Relaxed structures: amorphous Co37Fe30B28C5

A learned potential made each cell by melting and quenching, and DFT then relaxed it at 0 K.

A cell of the glass, with its volume free (B28C5Co36Fe30), relaxed in r2SCAN:
99
Lattice="9.7174 0 0 0 9.7174 0 0 0 9.7174" pbc="T T T"
Co 9.381 1.299 0.049
Co 8.648 3.649 0.095
B 0.474 4.838 0.211
Fe 3.638 2.724 0.475
Fe 6.724 4.94 0.464
Co 7.924 8.931 0.472
Co 0.617 8.359 0.564
Fe 3.359 0.3 0.714
Fe 6.91 1.602 0.735
B 1.559 1.705 0.791
C 5.674 3.107 0.952
B 3.302 5.877 1.002
B 7.15 7.203 1.234
Co 5.054 6.794 1.294
Co 1.344 6.227 1.41
C 8.383 0.706 1.557
Fe 1.796 3.85 1.573
Co 5.541 9.221 1.633
Co 4.626 4.483 1.74
Co 3.064 7.937 1.988
Fe 9.566 2.407 2.163
Fe 9.052 4.803 2.227
Co 8.928 7.196 2.23
Fe 0.319 0.063 2.346
Co 2.538 1.637 2.538
Fe 5.021 1.987 2.466
Fe 7.027 3.521 2.511
B 1.114 7.793 2.762
B 4.004 0.074 2.857
Fe 6.629 6.035 2.897
B 3.411 3.448 3.015
Co 7.301 8.589 3.01
Fe 7.527 1.296 3.148
Fe 3.045 5.617 3.107
B 2.145 9.282 3.186
Fe 4.762 7.749 3.768
B 8.825 3.064 4.001
Co 0.434 5.901 3.975
B 8.267 6.601 4.074
B 1.75 1.163 4.184
Fe 1.347 3.38 4.153
Co 5.272 4.256 4.158
B 5.968 2.392 4.308
Co 5.694 0.327 4.394
Co 9.409 8.317 4.354
Co 9.596 1.207 4.469
Co 2.144 7.532 4.562
Co 3.818 2.3 4.712
B 3.332 4.211 4.725
Co 7.753 4.665 4.779
B 5.915 6.032 4.825
Co 3.292 9.676 4.756
B 7.862 9.673 4.797
B 2.07 5.368 5.011
Fe 6.92 7.809 5.212
B 1.251 9.432 5.153
Fe 7.614 1.955 5.491
Co 4.025 5.996 5.46
C 6.345 3.433 5.612
B 3.734 7.895 5.692
B 0.54 4.875 5.77
B 0.709 7.911 5.997
C 3.755 1.182 6.201
Co 1.812 1.463 6.217
Co 9.598 2.982 6.23
Fe 8.875 6.44 6.18
B 6.829 9.697 6.403
Co 5.566 1.817 6.55
Fe 9.244 9.712 6.5
Fe 2.273 3.846 6.61
Fe 4.739 4.088 6.64
Fe 4.727 9.292 6.649
Co 6.315 6.044 6.825
Fe 1.964 6.294 6.964
Fe 2.369 8.867 6.956
B 6.129 8.053 7.145
Co 7.369 3.771 7.319
Fe 4.316 7.139 7.673
Fe 0.013 4.867 7.846
Fe 7.94 8.113 7.753
Co 7.772 1.221 7.915
Co 0.479 7.834 7.965
Co 3.58 1.374 8.061
B 9.134 2.71 8.149
B 7.785 5.713 8.079
B 3.533 3.402 8.265
C 3.718 9.121 8.547
Co 1.427 2.73 8.697
Fe 5.66 2.744 8.731
B 9.252 9.448 8.661
Co 5.841 9.694 8.737
Co 1.573 0.267 8.829
Co 4.74 5.126 8.885
Fe 2.421 4.92 9.083
B 0.966 6.346 9.1
Fe 6.3 7.199 9.114
Co 2.635 7.485 9.298
Co 8.736 6.375 9.683
B 4.527 8.332 9.7

A cell of the glass, with its volume free (B28C5Co38Fe30), relaxed in r2SCAN:
101
Lattice="9.8077 0 0 0 9.8077 0 0 0 9.8077" pbc="T T T"
Fe 4.563 1.026 0.142
Co 0.661 6.703 0.142
Co 6.556 7.251 0.068
Co 0.668 2.294 0.37
Fe 7.494 4.788 0.623
Fe 4.866 5.319 0.636
B 8.525 1.236 0.747
B 0.301 0.287 0.789
B 5.858 9.148 0.779
B 2.276 7.748 0.941
Co 5.903 2.948 0.963
Fe 8.371 8.93 0.962
Co 4.24 7.845 1.266
C 1.911 3.412 1.42
Co 0.282 4.597 1.424
Fe 2.592 1.465 1.624
Co 8.501 6.692 1.589
C 6.445 6.208 1.732
Co 6.77 0.784 1.855
B 2.773 9.145 1.929
B 4.555 1.865 2.044
Co 8.28 2.9 2.044
Co 2.525 5.976 1.978
Fe 0.77 8.474 2.015
Fe 3.826 3.854 2.307
B 0.485 6.412 2.292
Fe 6.446 8.145 2.498
Fe 9.597 0.955 2.63
Co 4.454 0.008 2.771
Co 6.416 4.503 2.814
Co 4.773 6.226 3.038
Fe 1.306 3.063 3.116
B 7.215 6.31 3.134
B 7.947 9.553 3.105
Co 5.825 2.281 3.424
Fe 8.889 4.991 3.412
B 7.767 1.497 3.629
Fe 1.951 0.443 3.708
Co 8.648 7.792 3.701
Co 2.953 7.862 3.657
B 7.509 3.303 3.94
B 0.624 8.704 3.947
B 4.958 8.135 3.986
Co 3.506 2.195 4.061
Co 0.861 6.636 4.269
B 0.807 4.581 4.361
Co 2.857 5.006 4.379
Fe 6.324 9.777 4.477
Fe 9.358 2.717 4.679
Co 6.528 7.014 4.814
Fe 9.063 0.196 4.89
Co 5.153 4.192 4.921
B 5.196 1.85 5.26
B 7.614 8.489 5.344
Fe 3.992 9.748 5.302
Co 7.665 4.697 5.415
Fe 4.334 6.552 5.438
Co 7.172 2.035 5.514
Co 1.664 3.195 5.552
B 2.363 1.272 5.652
B 2.235 6.814 5.702
Fe 1.597 8.936 5.683
Co 8.794 7.149 6.136
Fe 0.29 5.12 6.282
B 6.113 5.657 6.285
Fe 3.783 2.865 6.386
Co 0.598 1.223 6.679
Co 7.813 9.785 6.836
Co 8.809 3.148 6.979
Co 2.787 5.213 7.034
B 9.67 9.022 6.965
Co 5.472 1.084 7.12
Fe 6.165 3.574 7.054
Fe 3.385 7.868 7.1
C 4.558 9.326 7.111
Fe 6.346 7.758 7.211
Co 1.109 7.35 7.411
Fe 3.035 0.76 7.603
B 7.281 1.768 7.571
B 1.375 9.335 7.764
Fe 1.709 3.148 7.904
Co 7.491 5.427 7.882
Co 4.93 5.59 7.902
B 9.441 6.229 8.021
B 1.335 5.593 8.316
C 9.796 2.507 8.424
Co 8.523 8.022 8.45
Fe 9.392 0.521 8.705
Fe 4.171 3.173 8.715
B 6.015 2.235 8.796
Co 4.799 8.751 8.847
Co 9.616 4.456 8.945
B 6.087 4.113 9.049
Co 6.951 0.382 9.185
Co 2.972 6.765 9.176
C 4.83 6.928 9.204
B 2.622 1.799 9.336
Fe 7.974 2.756 9.285
B 8.493 6.271 9.467
Fe 2.026 9.537 9.684
Fe 2.397 4.501 9.784

A cell of the glass, with its volume free (B28C5Co38Fe30), relaxed in r2SCAN:
101
Lattice="9.7959 0 0 0 9.7959 0 0 0 9.7959" pbc="T T T"
Fe 4.573 7.057 0.013
B 1.05 9.302 0.278
Co 2.295 3.476 0.535
B 8.827 5.72 0.515
Fe 7.241 3.489 0.655
C 3.679 4.842 0.781
Co 7.166 6.847 0.791
Co 9.767 7.709 0.844
Co 4.169 9.393 0.844
B 0.545 2.716 1.023
Co 8.931 1.343 1.348
Fe 1.93 1.039 1.383
Co 4.278 1.859 1.449
B 5.968 8.461 1.487
Fe 6.446 0.913 1.631
Co 0.419 4.872 1.642
Fe 2.67 6.186 1.577
Co 5.331 5.356 1.675
Co 2.125 8.467 1.924
B 0.293 9.531 1.99
B 5.687 3.309 2.116
B 9.025 3.295 2.054
Fe 8.021 8.831 2.118
B 8.847 6.571 2.243
B 0.874 6.707 2.333
Co 7.745 4.991 2.479
Co 4.384 7.623 2.533
Fe 3.459 3.933 2.736
B 3.042 1.828 2.943
Fe 1.226 2.784 2.946
Co 7.411 2.72 3.065
Co 6.756 7.055 3.189
Co 3.751 0.045 3.435
B 3.639 5.897 3.459
Co 0.161 8.054 3.509
Fe 8.765 0.707 3.742
Co 5.167 2.051 3.665
Fe 1.38 0.426 3.777
Fe 6.022 9.264 3.776
Co 5.641 4.526 3.91
Co 1.551 5.735 3.902
Co 9.445 4.06 4.036
B 8.046 8.408 4.199
Fe 2.7 7.756 4.315
B 6.915 1.396 4.582
B 7.557 4.365 4.583
Fe 8.719 6.288 4.592
B 1.623 3.876 4.731
Fe 5.039 6.65 4.744
Co 2.953 2.33 4.803
B 8.292 2.659 4.879
C 4.609 3.229 5.119
B 2.9 0.128 5.332
Fe 3.47 4.761 5.293
B 7.41 9.7 5.33
Fe 0.541 2.259 5.524
B 0.916 7.135 5.51
C 1.316 0.409 5.733
Co 6.391 3.04 5.69
Co 6.996 7.844 5.816
Co 4.47 8.615 5.821
Fe 9.44 8.943 5.776
Fe 4.827 1.068 5.859
Co 6.86 5.466 6.149
Co 1.141 5.203 6.259
Fe 8.167 1.415 6.429
Fe 8.797 4.028 6.609
C 5.455 6.87 6.62
Co 2.018 8.648 6.72
Fe 8.982 6.668 6.93
Fe 3.405 6.75 6.993
B 0.401 0.661 7.097
Co 2.489 1.275 7.052
Fe 4.244 3.018 7.194
C 3.159 4.713 7.194
B 6.265 1.75 7.275
B 1.23 7.007 7.363
Fe 6.404 9.585 7.394
B 9.708 2.35 7.545
B 8.114 8.433 7.593
Co 1.723 3.457 7.837
Co 5.083 5.291 7.824
Fe 6.696 3.514 8.063
Co 4.06 9.238 8.138
Fe 6.463 7.294 8.193
Co 0.165 8.728 8.334
Co 7.833 5.378 8.611
B 2.133 9.704 8.69
Fe 8.053 1.516 8.835
Co 2.892 5.319 8.945
Co 0.525 5.893 8.867
B 8.566 7.275 8.998
Fe 0.833 1.456 9.094
Co 3.291 1.677 9.128
Co 5.618 1.27 9.159
Fe 9.413 3.652 9.221
Co 2.309 7.723 9.225
B 5.695 8.925 9.414
B 6.103 5.381 9.568
Co 7.671 9.134 9.613
Fe 4.847 3.593 9.778
